Relaxed point defects in SnO (Pmn21)

Each is one defect in a periodic cell, named by the atoms that it adds and removes. Nearby atoms may have rearranged, and its site needn't be the most stable one. Unless it was free, the lattice is the bulk crystal's, which may come from another functional.

In in place of one Sn atom (InO24Sn23, charge +1), loosely relaxed in r2SCAN+rVV10:
48
Lattice="0 5.7569 -8.0022 0 5.7569 8.0022 9.9098 0 0" pbc="T T T"
O 3.325 5.269 -7.151
O 0.006 5.656 -7.202
O 6.585 5.277 -7.144
Sn 1.582 4.603 -6.18
Sn 8.33 4.621 -6.167
Sn 4.957 4.443 -6.04
O 4.956 6.235 -4.929
O 1.661 6.286 -4.939
O 8.255 6.314 -4.933
Sn 0.009 7.001 -3.836
Sn 3.315 6.96 -3.804
Sn 6.594 6.962 -3.795
O 0 5.04 -2.944
O 3.279 4.992 -2.937
O 6.641 4.988 -2.941
Sn 4.958 4.336 -1.811
Sn 1.634 4.361 -1.823
Sn 8.281 4.36 -1.824
O 4.959 6.317 -1.066
O 1.652 6.298 -1.031
O 8.262 6.294 -1.034
In -0.001 1.529 -0.604
Sn 3.343 1.409 -0.062
Sn 6.57 1.412 -0.062
Sn 3.318 7.037 0.089
Sn 6.598 7.035 0.092
Sn 0.001 7.065 0.063
O 0.005 5.114 0.908
O 3.311 5.06 0.882
O 6.609 5.062 0.89
Sn 1.66 4.378 2.029
Sn 8.259 4.384 2.042
Sn 4.958 4.372 2.083
O 1.659 6.343 2.825
O 4.959 6.374 2.8
O 8.254 6.357 2.817
Sn 0.002 7.117 3.881
Sn 3.316 7.08 3.972
Sn 6.597 7.082 3.974
O 3.336 5.105 4.764
O 6.581 5.107 4.761
O 0 5.223 4.869
Sn 4.958 4.438 5.986
Sn 1.683 4.488 5.953
Sn 8.23 4.48 5.952
O 1.801 6.492 6.66
O 8.112 6.474 6.676
O 4.956 6.423 6.767

In in place of one Sn atom (InO24Sn23, atomic moments summing to 0.7 μB), relaxed in r2SCAN+rVV10:
48
Lattice="0 5.7569 -8.0022 0 5.7569 8.0022 9.9098 0 0" pbc="T T T"
O 3.306 5.191 -7.144
O 6.609 5.193 -7.141
O 0.004 5.258 -7.139
Sn 4.958 4.441 -6.014
Sn 1.636 4.476 -6.04
Sn 8.28 4.487 -6.033
O 4.957 6.334 -5.067
O 1.657 6.35 -5.061
O 8.257 6.366 -5.061
Sn 3.309 7.049 -3.929
Sn 0.005 7.073 -3.937
Sn 6.602 7.052 -3.924
O 0 5.137 -3.054
O 6.612 5.113 -3.054
O 3.306 5.115 -3.05
Sn 1.647 4.42 -1.928
Sn 4.959 4.406 -1.921
Sn 8.267 4.417 -1.929
O 4.958 6.348 -1.071
O 8.256 6.349 -1.072
O 1.656 6.354 -1.071
In 0.003 1.378 -0.199
Sn 3.318 1.359 -0.033
Sn 6.599 1.358 -0.035
Sn 0 7.082 0.051
Sn 3.308 7.063 0.071
Sn 6.606 7.06 0.074
O 0.002 5.136 0.902
O 3.305 5.101 0.892
O 6.61 5.099 0.897
Sn 1.651 4.403 2.027
Sn 8.264 4.405 2.036
Sn 4.956 4.399 2.057
O 4.957 6.372 2.837
O 1.656 6.352 2.866
O 8.257 6.36 2.863
Sn 0.002 7.089 3.985
Sn 3.31 7.076 4.005
Sn 6.602 7.077 4.005
O 3.328 5.108 4.813
O 6.59 5.109 4.812
O 0.003 5.152 4.865
Sn 4.959 4.422 6.001
Sn 1.672 4.459 6.005
Sn 8.245 4.453 6.002
O 1.746 6.438 6.744
O 4.957 6.387 6.819
O 8.173 6.424 6.753

In in place of one Sn atom (InO48Sn47, charge -1), relaxed in r2SCAN+rVV10:
96
Lattice="-13.2131 0 0 -6.6065 11.5138 0 -6.6065 0 -12.0033" pbc="T T T"
Sn -23.121 7.08 -11.991
Sn -19.82 7.095 -11.997
Sn -16.52 7.08 -11.991
Sn -13.214 7.081 -11.993
O -23.124 10.936 -11.173
O -19.819 10.92 -11.16
O -16.513 10.933 -11.174
O -13.212 10.913 -11.166
O -16.521 5.137 -11.137
O -13.214 5.138 -11.135
O -9.907 5.138 -11.137
O -19.82 5.177 -11.118
Sn -14.843 10.201 -10.06
Sn -11.581 10.202 -10.059
Sn -18.178 4.41 -10
Sn -14.87 4.425 -9.993
Sn -11.558 4.425 -9.993
Sn -8.25 4.41 -10.001
Sn -21.485 10.204 -10.033
Sn -18.152 10.203 -10.033
O -18.152 0.602 -9.125
O -14.86 0.613 -9.137
O -11.564 0.612 -9.138
O -8.272 0.601 -9.126
O -21.475 6.371 -9.133
O -18.166 6.371 -9.133
O -14.867 6.369 -9.136
O -11.56 6.369 -9.136
Sn -16.515 1.326 -7.997
Sn -13.212 1.317 -7.991
Sn -9.909 1.325 -7.998
Sn -6.606 1.336 -8.037
Sn -19.82 7.088 -8.003
Sn -16.519 7.088 -7.997
Sn -13.214 7.085 -8
Sn -9.909 7.087 -7.997
O -13.212 10.91 -7.156
O -16.514 5.149 -7.129
O -13.214 5.147 -7.133
O -9.914 5.149 -7.129
O -19.82 5.153 -7.133
O -23.103 10.903 -7.127
O -19.819 10.897 -7.129
O -16.534 10.903 -7.128
Sn -18.169 4.437 -5.993
Sn -14.864 4.434 -5.988
Sn -11.563 4.433 -5.988
Sn -8.258 4.437 -5.994
Sn -21.467 10.196 -5.971
Sn -18.171 10.196 -5.972
Sn -14.862 10.19 -6.015
Sn -11.562 10.19 -6.016
O -8.257 0.618 -5.168
O -4.956 0.618 -5.167
O -14.858 0.621 -5.117
O -11.568 0.62 -5.117
O -18.171 6.38 -5.141
O -14.863 6.374 -5.132
O -11.565 6.374 -5.132
O -8.257 6.38 -5.141
Sn -9.904 1.308 -3.977
Sn -6.607 1.319 -4.022
Sn -3.309 1.308 -3.976
Sn -16.519 7.09 -3.992
Sn -13.214 7.082 -3.982
Sn -9.908 7.091 -3.993
Sn -6.607 7.094 -3.99
Sn -13.212 1.333 -3.947
O -16.488 10.852 -3.199
O -13.213 10.885 -3.181
O -9.938 10.851 -3.199
O -13.214 5.142 -3.133
O -16.528 5.153 -3.145
O -9.899 5.154 -3.145
O -6.607 5.15 -3.142
O -19.819 10.899 -3.131
Sn -14.871 4.424 -1.996
Sn -11.556 4.424 -1.996
Sn -8.258 4.432 -2
Sn -4.956 4.432 -2
Sn -18.154 10.24 -1.959
Sn -14.86 10.186 -2.013
Sn -11.567 10.186 -2.013
Sn -8.271 10.239 -1.961
O -11.471 0.679 -1.257
O -1.741 0.678 -1.257
O -8.247 0.623 -1.185
O -4.966 0.622 -1.185
O -14.864 6.369 -1.135
O -11.564 6.368 -1.135
O -8.261 6.365 -1.13
O -4.954 6.366 -1.13
Sn -6.606 1.336 -0.034
Sn -9.927 1.366 -0.045
Sn -3.284 1.364 -0.045
In -13.213 1.526 -0.007

Tl in place of one Sn atom (O24Sn23Tl, charge -1), loosely relaxed in r2SCAN+rVV10:
48
Lattice="0 5.7569 -8.0022 0 5.7569 8.0022 9.9098 0 0" pbc="T T T"
Sn 4.965 4.421 -6.07
Sn 8.283 4.419 -6.054
Sn 1.643 4.418 -6.05
O 1.653 6.345 -5.13
O 4.96 6.328 -5.145
O 8.267 6.346 -5.134
Sn 0.005 7.073 -4.006
Sn 3.311 7.059 -4.019
Sn 6.61 7.059 -4.021
O 0.002 5.159 -3.095
O 3.315 5.153 -3.09
O 6.602 5.155 -3.089
Sn 1.657 4.438 -1.97
Sn 4.958 4.426 -1.959
Sn 8.259 4.441 -1.967
O 1.651 6.356 -1.075
O 8.258 6.358 -1.071
O 4.953 6.338 -1.046
Sn 3.313 1.324 -0.091
Sn 6.605 1.329 -0.09
Tl 0.008 1.682 0.063
Sn 0 7.083 0.064
Sn 3.297 7.073 0.074
Sn 6.608 7.074 0.075
O 0.01 10.827 0.836
O 3.299 10.907 0.808
O 6.626 10.909 0.803
O 0 5.166 0.964
O 3.282 5.153 0.964
O 6.624 5.152 0.961
Sn 4.952 4.444 2.103
Sn 1.645 4.459 2.13
Sn 8.26 4.46 2.127
O 4.954 6.398 2.895
O 1.635 6.398 2.973
O 8.271 6.399 2.969
Sn 3.309 7.052 4.121
Sn 6.596 7.054 4.115
Sn 9.907 7.093 4.162
O 3.345 5.012 4.754
O 6.573 5.017 4.759
O 0 5.1 4.894
Sn 4.957 4.357 5.966
Sn 1.678 4.454 6.047
Sn 8.237 4.452 6.05
O 1.849 6.433 6.608
O 8.075 6.433 6.616
O 4.959 6.34 6.759

Tl in place of one Sn atom (O24Sn23Tl, charge +1), loosely relaxed in r2SCAN+rVV10:
48
Lattice="0 5.7569 -8.0022 0 5.7569 8.0022 9.9098 0 0" pbc="T T T"
O 3.294 5.211 -7.233
Sn 4.96 4.44 -6.111
Sn 8.256 4.426 -6.147
O 4.958 6.325 -5.157
O 1.65 6.25 -5.11
O 8.243 6.277 -5.12
Sn 3.312 7.064 -4.064
Sn 9.903 7.072 -4.113
Sn 6.593 7.067 -4.035
O 3.316 5.22 -3.031
O 6.595 5.207 -3.038
O 9.898 5.27 -3.015
Sn 1.654 4.486 -1.984
Sn 8.24 4.489 -1.954
Sn 4.957 4.461 -1.919
O 1.646 6.338 -0.969
O 4.958 6.355 -0.978
O 8.253 6.352 -0.973
Sn 3.314 1.358 -0.183
Sn 6.603 1.353 -0.142
Tl -0.001 1.732 -0.024
Sn 3.312 7.089 0.115
Sn 6.596 7.088 0.148
Sn 9.902 7.092 0.094
O 6.621 10.939 0.754
O 9.901 10.92 0.818
O 3.284 5.193 1.042
O 6.637 5.176 1.038
O 9.902 5.23 1.078
Sn 1.646 10.179 1.82
Sn 1.653 4.479 2.153
Sn 4.96 4.458 2.159
Sn 8.251 4.483 2.191
O 4.97 6.428 2.933
O 1.634 6.391 3.053
O 8.276 6.406 3.065
Sn 3.328 7.068 4.132
Sn 0.005 7.084 4.22
Sn 6.592 7.073 4.178
O 3.359 5.011 4.736
O 6.58 5.011 4.766
O 0.004 5.085 4.902
Sn 4.965 4.343 5.967
Sn 1.703 4.421 5.979
Sn 8.231 4.443 6.036
O 1.831 6.401 6.558
O 8.095 6.433 6.577
O 4.962 6.359 6.699

Tl in place of one Sn atom (O24Sn23Tl, atomic moments summing to 0.8 μB), loosely relaxed in r2SCAN+rVV10:
48
Lattice="0 5.7569 -8.0022 0 5.7569 8.0022 9.9098 0 0" pbc="T T T"
Sn 1.648 4.436 -6.106
Sn 4.963 4.435 -6.089
Sn 8.272 4.438 -6.095
O 4.96 6.334 -5.156
O 1.655 6.319 -5.123
O 8.259 6.328 -5.128
Sn 0.001 7.077 -4.054
Sn 3.318 7.068 -4.036
Sn 6.599 7.069 -4.027
O 3.317 5.183 -3.074
O 6.599 5.179 -3.075
O 9.908 5.209 -3.067
Sn 1.659 4.455 -1.989
Sn 8.25 4.459 -1.974
Sn 4.958 4.437 -1.949
O 1.648 6.338 -1.032
O 4.954 6.34 -1.022
O 8.258 6.347 -1.033
Sn 3.318 1.342 -0.132
Sn 6.603 1.341 -0.116
Tl 0.007 1.713 0.016
Sn 3.306 7.075 0.087
Sn 6.601 7.073 0.1
Sn 9.907 7.083 0.068
O 0.005 10.885 0.828
O 3.296 10.936 0.789
O 6.627 10.924 0.781
O 3.28 5.167 0.997
O 6.632 5.158 0.992
O 9.908 5.196 1.014
Sn 4.955 4.445 2.123
Sn 1.648 4.466 2.137
Sn 8.257 4.467 2.147
O 4.96 6.408 2.905
O 1.634 6.391 3.011
O 8.276 6.396 3.011
Sn 3.32 7.06 4.122
Sn 6.592 7.061 4.133
Sn 9.908 7.089 4.179
O 3.352 5.013 4.746
O 6.576 5.016 4.762
O 0.004 5.101 4.906
Sn 1.693 4.44 6.014
Sn 4.962 4.351 5.968
Sn 8.231 4.448 6.041
O 1.843 6.419 6.584
O 8.09 6.432 6.603
O 4.962 6.352 6.729

N in place of one O atom (NO23Sn24, atomic moments summing to 0.8 μB), relaxed in r2SCAN+rVV10:
48
Lattice="0 5.7569 -8.0022 0 5.7569 8.0022 9.9098 0 0" pbc="T T T"
O 3.301 5.158 -7.075
O 6.604 5.153 -7.07
O 9.906 5.152 -7.065
Sn 1.653 4.422 -5.962
Sn 8.252 4.423 -5.952
Sn 4.95 4.44 -5.929
O 1.648 6.333 -5.058
O 8.256 6.339 -5.062
O 4.954 6.38 -5.088
Sn 9.906 7.081 -3.964
Sn 3.303 7.078 -3.934
Sn 6.602 7.081 -3.935
O 3.313 5.128 -3.096
O 6.6 5.132 -3.097
O 9.908 5.157 -3.048
Sn 4.955 4.448 -1.936
Sn 1.656 4.463 -1.913
Sn 8.25 4.463 -1.912
O 4.955 6.447 -1.18
O 1.693 6.474 -1.215
O 8.22 6.47 -1.204
Sn 3.299 1.321 0.026
Sn 6.607 1.318 0.041
Sn 9.906 1.299 0.006
Sn 0.003 7.054 -0.045
Sn 3.32 7.144 -0.007
Sn 6.59 7.145 -0.006
N 0.003 5.115 0.743
O 3.32 5.171 0.773
O 6.594 5.171 0.772
Sn 1.65 4.418 1.883
Sn 4.957 4.422 1.933
Sn 8.263 4.422 1.884
O 4.957 6.34 2.839
O 1.668 6.319 2.87
O 8.245 6.324 2.87
Sn 3.313 7.049 3.99
Sn 0.003 7.056 3.953
Sn 6.598 7.052 3.992
O 3.321 5.137 4.901
O 6.592 5.138 4.901
O 9.907 5.16 4.897
Sn 1.654 4.411 5.992
Sn 4.957 4.427 6.048
Sn 8.253 4.414 5.997
O 1.658 6.316 6.911
O 8.243 6.32 6.913
O 4.956 6.36 6.915

N in place of one O atom (NO47Sn48, charge -1), relaxed in r2SCAN+rVV10:
96
Lattice="-13.2131 0 0 -6.6065 11.5138 0 -6.6065 0 -12.0033" pbc="T T T"
Sn -19.819 7.043 -11.993
N -19.816 5.056 -11.318
O -16.495 5.161 -11.242
O -13.21 5.154 -11.193
O -9.926 5.159 -11.244
O -23.124 10.9 -11.145
O -19.82 10.91 -11.143
O -16.515 10.901 -11.144
O -13.213 10.888 -11.145
Sn -18.195 4.415 -10.123
Sn -14.886 4.424 -10.07
Sn -11.534 4.423 -10.071
Sn -8.225 4.413 -10.126
Sn -21.47 10.181 -10.009
Sn -18.17 10.181 -10.009
Sn -14.866 10.181 -9.999
Sn -11.56 10.18 -10
O -11.556 6.349 -9.177
O -21.488 6.359 -9.175
O -18.148 6.36 -9.173
O -14.866 6.35 -9.176
O -18.167 0.605 -9.143
O -14.866 0.613 -9.149
O -11.56 0.614 -9.149
O -8.259 0.606 -9.143
Sn -19.818 7.067 -8.066
Sn -16.518 1.333 -8.009
Sn -13.213 1.327 -8.012
Sn -9.908 1.334 -8.009
Sn -6.606 1.334 -8.014
Sn -16.518 7.065 -8.03
Sn -13.21 7.051 -8.03
Sn -9.904 7.064 -8.031
O -19.818 5.139 -7.172
O -13.211 5.122 -7.159
O -16.493 5.14 -7.144
O -9.929 5.139 -7.145
O -23.123 10.9 -7.145
O -19.819 10.904 -7.148
O -16.515 10.901 -7.146
O -13.213 10.903 -7.146
Sn -18.165 4.411 -6.049
Sn -14.858 4.422 -6.001
Sn -11.564 4.421 -6.001
Sn -8.258 4.41 -6.05
Sn -21.472 10.187 -6.006
Sn -18.167 10.187 -6.006
Sn -14.864 10.186 -6.004
Sn -11.562 10.186 -6.004
O -18.162 6.342 -5.173
O -8.263 6.341 -5.172
O -14.865 0.613 -5.145
O -11.561 0.613 -5.145
O -8.257 0.611 -5.142
O -4.956 0.611 -5.143
O -14.847 6.347 -5.125
O -11.576 6.346 -5.125
Sn -13.213 1.328 -3.999
Sn -9.91 1.327 -3.999
Sn -6.607 1.323 -3.997
Sn -3.303 1.327 -4
Sn -16.518 7.054 -4.003
Sn -13.212 7.061 -3.954
Sn -9.907 7.053 -4.002
Sn -6.606 7.06 -4.045
O -16.528 5.126 -3.151
O -6.606 5.131 -3.175
O -16.519 10.898 -3.152
O -9.908 10.898 -3.152
O -13.212 5.128 -3.089
O -9.896 5.125 -3.15
O -19.82 10.897 -3.148
O -13.213 10.896 -3.145
Sn -8.254 4.444 -2.004
Sn -4.957 4.444 -2.005
Sn -18.166 10.181 -2.008
Sn -14.866 10.181 -2
Sn -11.56 10.181 -2.001
Sn -8.26 10.181 -2.009
Sn -14.866 4.452 -1.926
Sn -11.559 4.452 -1.922
O -8.238 6.413 -1.202
O -4.973 6.413 -1.203
O -14.911 6.453 -1.23
O -11.512 6.455 -1.229
O -11.558 0.599 -1.147
O -8.257 0.612 -1.148
O -4.957 0.612 -1.148
O -1.656 0.6 -1.147
Sn -13.214 1.319 -0.004
Sn -9.911 1.326 -0.004
Sn -6.607 1.33 -0.006
Sn -3.303 1.326 -0.005
Sn -16.527 7.118 -0.043
Sn -9.895 7.12 -0.042
Sn -6.604 7.1 -0.028

N in place of one O atom (NO47Sn48, charge +1), relaxed in r2SCAN+rVV10:
96
Lattice="-13.2131 0 0 -6.6065 11.5138 0 -6.6065 0 -12.0033" pbc="T T T"
N -19.819 5.158 -11.222
O -16.493 5.204 -11.21
O -13.213 5.19 -11.185
O -9.933 5.204 -11.211
O -23.126 10.921 -11.137
O -19.821 10.924 -11.136
O -16.514 10.923 -11.135
O -13.213 10.912 -11.136
Sn -18.174 4.455 -10.126
Sn -14.87 4.453 -10.061
Sn -11.555 4.453 -10.061
Sn -8.253 4.457 -10.128
Sn -21.473 10.179 -10.032
Sn -18.168 10.18 -10.033
Sn -14.864 10.186 -10.007
Sn -11.562 10.186 -10.008
O -18.165 0.608 -9.14
O -14.865 0.589 -9.143
O -11.563 0.59 -9.143
O -8.26 0.608 -9.14
O -21.501 6.339 -9.105
O -18.14 6.339 -9.105
O -14.863 6.36 -9.138
O -11.564 6.36 -9.139
Sn -16.512 1.343 -8.026
Sn -13.214 1.327 -8.022
Sn -9.915 1.344 -8.028
Sn -6.606 1.361 -8.048
Sn -19.82 7.067 -8.039
Sn -16.503 7.074 -7.993
Sn -13.214 7.071 -8.003
Sn -9.925 7.074 -7.994
O -13.213 5.139 -7.129
O -19.82 5.159 -7.135
O -16.493 5.15 -7.11
O -9.935 5.151 -7.11
O -23.121 10.93 -7.135
O -19.82 10.917 -7.135
O -16.517 10.932 -7.136
O -13.212 10.955 -7.142
Sn -18.165 4.426 -6.026
Sn -14.856 4.426 -5.987
Sn -11.571 4.426 -5.988
Sn -8.261 4.426 -6.025
Sn -21.474 10.188 -6.014
Sn -18.164 10.189 -6.015
Sn -14.86 10.201 -6.027
Sn -11.566 10.2 -6.026
O -18.164 6.354 -5.156
O -8.263 6.355 -5.157
O -14.866 0.601 -5.128
O -11.562 0.603 -5.129
O -8.257 0.605 -5.127
O -4.956 0.605 -5.126
O -14.852 6.362 -5.121
O -11.575 6.361 -5.121
Sn -13.214 1.335 -4.008
Sn -9.911 1.332 -4.004
Sn -6.607 1.331 -4.002
Sn -3.303 1.331 -4.002
Sn -16.52 7.081 -4.016
Sn -13.214 7.099 -3.997
Sn -9.907 7.081 -4.016
Sn -6.607 7.082 -4.035
O -9.906 5.149 -3.151
O -6.607 5.147 -3.168
O -16.52 5.15 -3.149
O -13.213 5.166 -3.103
O -19.82 10.919 -3.136
O -16.513 10.912 -3.133
O -13.213 10.912 -3.123
O -9.915 10.911 -3.129
Sn -14.868 4.467 -1.973
Sn -11.556 4.466 -1.973
Sn -8.253 4.45 -2.015
Sn -4.96 4.451 -2.014
Sn -18.17 10.185 -2.011
Sn -14.867 10.182 -2.007
Sn -11.562 10.182 -2.006
Sn -8.256 10.184 -2.01
O -8.248 6.41 -1.198
O -4.966 6.41 -1.198
O -14.903 6.453 -1.223
O -11.521 6.452 -1.224
O -11.56 0.602 -1.139
O -8.262 0.596 -1.132
O -4.954 0.596 -1.129
O -1.655 0.602 -1.138
Sn -16.537 7.142 -0.052
Sn -13.211 7.065 -0.068
Sn -9.889 7.141 -0.052
Sn -13.213 1.33 -0.01
Sn -9.915 1.336 -0.014
Sn -6.609 1.338 -0.012
Sn -3.3 1.336 -0.014
Sn -6.607 7.119 -0.044

Cu in place of one Sn atom (CuO24Sn23, charge -1), relaxed in r2SCAN+rVV10:
48
Lattice="0 5.7569 -8.0022 0 5.7569 8.0022 9.9098 0 0" pbc="T T T"
O 0 5.185 -7.179
O 3.302 5.175 -7.163
O 6.604 5.18 -7.164
Sn 1.608 4.469 -6.062
Sn 8.299 4.476 -6.063
Sn 4.956 4.445 -6.025
O 1.666 6.366 -5.094
O 4.951 6.357 -5.104
O 8.239 6.374 -5.093
Sn -0.001 7.087 -4.005
Sn 3.305 7.078 -3.965
Sn 6.597 7.078 -3.965
O -0.001 5.176 -3.082
O 6.599 5.164 -3.054
O 3.315 5.166 -3.05
Sn 8.268 4.433 -1.952
Sn 1.643 4.439 -1.948
Sn 4.958 4.442 -1.919
O 1.648 6.362 -1.05
O 8.261 6.354 -1.053
O 4.956 6.365 -1.033
Cu 0.031 0.838 -0.855
Sn 3.265 1.365 -0.006
Sn 6.665 1.364 -0.019
Sn 3.299 7.082 0.09
Sn 6.615 7.08 0.088
Sn 9.908 7.073 0.087
O 0.002 5.141 0.974
O 3.295 5.157 0.968
O 6.619 5.157 0.973
Sn 1.656 4.448 2.124
Sn 4.957 4.461 2.121
Sn 8.26 4.455 2.133
O 4.955 6.429 2.892
O 1.65 6.392 2.967
O 8.259 6.403 2.964
Sn 0.001 7.113 4.138
Sn 3.31 7.089 4.101
Sn 6.596 7.097 4.093
O 0.002 5.075 4.83
O 3.364 5.067 4.789
O 6.553 5.081 4.796
Sn 1.704 4.413 5.99
Sn 8.212 4.41 5.989
Sn 4.957 4.457 6.059
O 1.845 6.412 6.669
O 8.113 6.392 6.7
O 4.959 6.429 6.842

Cu in place of one Sn atom (CuO24Sn23, charge +1), loosely relaxed in r2SCAN+rVV10:
48
Lattice="0 5.7569 -8.0022 0 5.7569 8.0022 9.9098 0 0" pbc="T T T"
O 3.315 5.181 -7.081
O 6.596 5.186 -7.078
Sn 1.651 4.464 -6.052
Sn 8.263 4.468 -6.046
Sn 4.958 4.46 -5.921
O 1.659 6.323 -5.066
O 8.251 6.33 -5.069
O 4.961 6.396 -5.073
Sn 0.001 7.074 -4.02
Sn 3.309 7.091 -3.948
Sn 6.608 7.092 -3.938
O 0.004 5.197 -3.051
O 3.321 5.165 -3.064
O 6.607 5.171 -3.048
Sn 1.661 4.429 -1.967
Sn 8.26 4.443 -1.941
Sn 4.962 4.46 -1.906
O 1.659 6.351 -1.061
O 4.957 6.405 -1.067
O 8.26 6.372 -1.058
Cu 0.013 0.591 -0.673
Sn 3.275 1.356 0.022
Sn 6.64 1.354 0.021
Sn 0.009 7.086 0.034
Sn 3.306 7.103 0.064
Sn 6.607 7.111 0.069
O 0.006 10.88 0.835
O 3.31 5.169 0.931
O 6.612 5.175 0.926
O 9.907 5.162 0.937
Sn 1.667 4.436 2.039
Sn 8.245 4.449 2.05
Sn 4.963 4.471 2.082
O 1.651 6.376 2.906
O 8.245 6.385 2.918
O 4.961 6.456 2.855
Sn 3.312 7.12 4.017
Sn 6.592 7.113 4.049
Sn 9.909 7.159 3.967
O 3.364 5.142 4.79
O 6.548 5.134 4.811
O 9.902 5.238 4.911
Sn 1.715 4.392 5.873
Sn 8.194 4.392 5.908
Sn 4.948 4.467 6.06
O 1.797 6.306 6.813
O 8.133 6.32 6.828
O 4.955 6.413 6.892

Cu in place of one Sn atom (CuO24Sn23, atomic moments summing to 0.9 μB), loosely relaxed in r2SCAN+rVV10:
48
Lattice="0 5.7569 -8.0022 0 5.7569 8.0022 9.9098 0 0" pbc="T T T"
O 0.006 5.163 -7.153
O 3.311 5.158 -7.092
O 6.604 5.163 -7.091
Sn 1.64 4.474 -6.006
Sn 8.278 4.479 -5.999
Sn 4.959 4.445 -5.948
O 1.661 6.37 -5.083
O 4.958 6.375 -5.078
O 8.257 6.383 -5.084
Sn 0.006 7.091 -3.973
Sn 3.307 7.087 -3.946
Sn 6.609 7.087 -3.944
O 0.004 5.166 -3.084
O 3.313 5.156 -3.067
O 6.615 5.155 -3.07
Sn 1.651 4.441 -1.944
Sn 8.272 4.438 -1.942
Sn 4.964 4.451 -1.927
O 1.655 6.382 -1.084
O 4.96 6.395 -1.08
O 8.263 6.379 -1.085
Cu -0.001 0.639 -0.627
Sn 3.276 1.347 0.043
Sn 6.638 1.349 0.039
Sn 0.003 7.096 0.048
Sn 3.305 7.105 0.052
Sn 6.614 7.104 0.054
O 0.002 5.148 0.908
O 3.303 5.166 0.914
O 6.612 5.165 0.916
Sn 1.659 4.443 2.044
Sn 8.257 4.449 2.05
Sn 4.958 4.464 2.069
O 4.956 6.443 2.85
O 1.647 6.388 2.896
O 8.257 6.397 2.895
Sn 3.307 7.116 4.024
Sn 6.599 7.113 4.033
Sn 9.908 7.125 4.016
O 3.353 5.136 4.799
O 6.555 5.13 4.798
O 9.908 5.174 4.901
Sn 1.718 4.39 5.936
Sn 8.191 4.38 5.932
Sn 4.952 4.468 6.045
O 1.778 6.343 6.814
O 8.134 6.333 6.813
O 4.955 6.404 6.898

Li in place of one Sn atom (LiO24Sn23, charge -1), loosely relaxed in r2SCAN+rVV10:
48
Lattice="0 5.7569 -8.0022 0 5.7569 8.0022 9.9098 0 0" pbc="T T T"
Sn 1.636 4.449 -6.052
Sn 4.962 4.451 -6.057
Sn 8.286 4.456 -6.053
O 1.662 6.371 -5.133
O 4.959 6.359 -5.135
O 8.257 6.38 -5.135
Sn 0.005 7.093 -4.018
Sn 3.309 7.085 -4.009
Sn 6.609 7.085 -4.007
O 0.004 5.175 -3.114
O 3.312 5.174 -3.085
O 6.614 5.171 -3.088
Sn 1.649 4.443 -1.977
Sn 8.272 4.438 -1.979
Sn 4.963 4.453 -1.963
O 1.649 6.36 -1.071
O 4.958 6.367 -1.059
O 8.264 6.353 -1.07
Li 0.004 0.748 -0.416
Sn 3.239 1.352 -0.056
Sn 6.677 1.355 -0.066
Sn 0.001 7.068 0.072
Sn 3.299 7.095 0.058
Sn 6.617 7.094 0.059
O 0.008 10.862 0.842
O 3.303 10.921 0.815
O 6.617 10.926 0.812
O 0.001 5.135 0.956
O 3.295 5.178 0.96
O 6.616 5.178 0.965
Sn 1.659 4.458 2.112
Sn 4.955 4.475 2.1
Sn 8.252 4.462 2.118
O 4.952 6.431 2.908
O 1.635 6.39 2.968
O 8.271 6.396 2.966
Sn 3.301 7.096 4.096
Sn 6.602 7.095 4.094
Sn 9.908 7.088 4.165
O 3.338 5.093 4.815
O 6.571 5.093 4.813
O 0.002 5.096 4.901
Sn 4.954 4.44 6.032
Sn 8.222 4.452 6.047
Sn 1.687 4.455 6.056
O 1.718 6.414 6.74
O 8.201 6.408 6.739
O 4.955 6.41 6.817

Li in place of one Sn atom (LiO24Sn23, charge +1), loosely relaxed in r2SCAN+rVV10:
48
Lattice="0 5.7569 -8.0022 0 5.7569 8.0022 9.9098 0 0" pbc="T T T"
O 6.46 5.273 -7.031
O 3.299 5.032 -6.891
Sn 8.424 5.398 -6.752
Sn 4.998 4.423 -5.778
Sn 1.761 4.271 -5.608
O 8.328 6.564 -5.16
O 1.603 6.338 -5.073
O 4.969 6.413 -5.004
Sn 0.054 7.105 -3.864
Sn 3.277 7.1 -3.924
Sn 6.611 7.107 -3.883
O 6.656 5.114 -3.162
O 0 5.119 -3.129
O 3.318 5.114 -3.125
Sn 1.666 4.378 -1.985
Sn 4.981 4.424 -1.997
Sn 8.276 4.386 -2.012
Li 0.013 1.244 -1.308
O 1.691 6.323 -1.173
O 8.258 6.328 -1.164
O 4.986 6.378 -1.182
O 8.302 0.528 -0.583
Sn 6.334 1.533 -0.052
Sn 0.027 7.019 -0.019
Sn 3.322 7.057 -0.006
Sn 6.633 7.075 -0.012
Sn 3.118 1.227 0.292
O 0.024 5.033 0.797
O 3.327 5.099 0.844
O 6.596 5.115 0.813
O 0.056 10.021 1.203
Sn 8.257 4.396 1.936
Sn 1.677 4.361 1.98
Sn 4.968 4.413 2.005
O 8.246 6.343 2.762
O 1.648 6.295 2.852
O 4.963 6.347 2.875
Sn 9.901 7.203 3.756
Sn 6.615 7.161 3.9
Sn 3.298 7.036 4.042
O 3.292 5.115 4.892
O 6.625 5.379 5.048
O 9.833 5.546 5.119
Sn 8.251 4.482 5.983
Sn 1.625 4.518 6.108
Sn 4.937 4.491 6.07
O 4.772 6.378 6.976
O 1.681 6.337 7.051
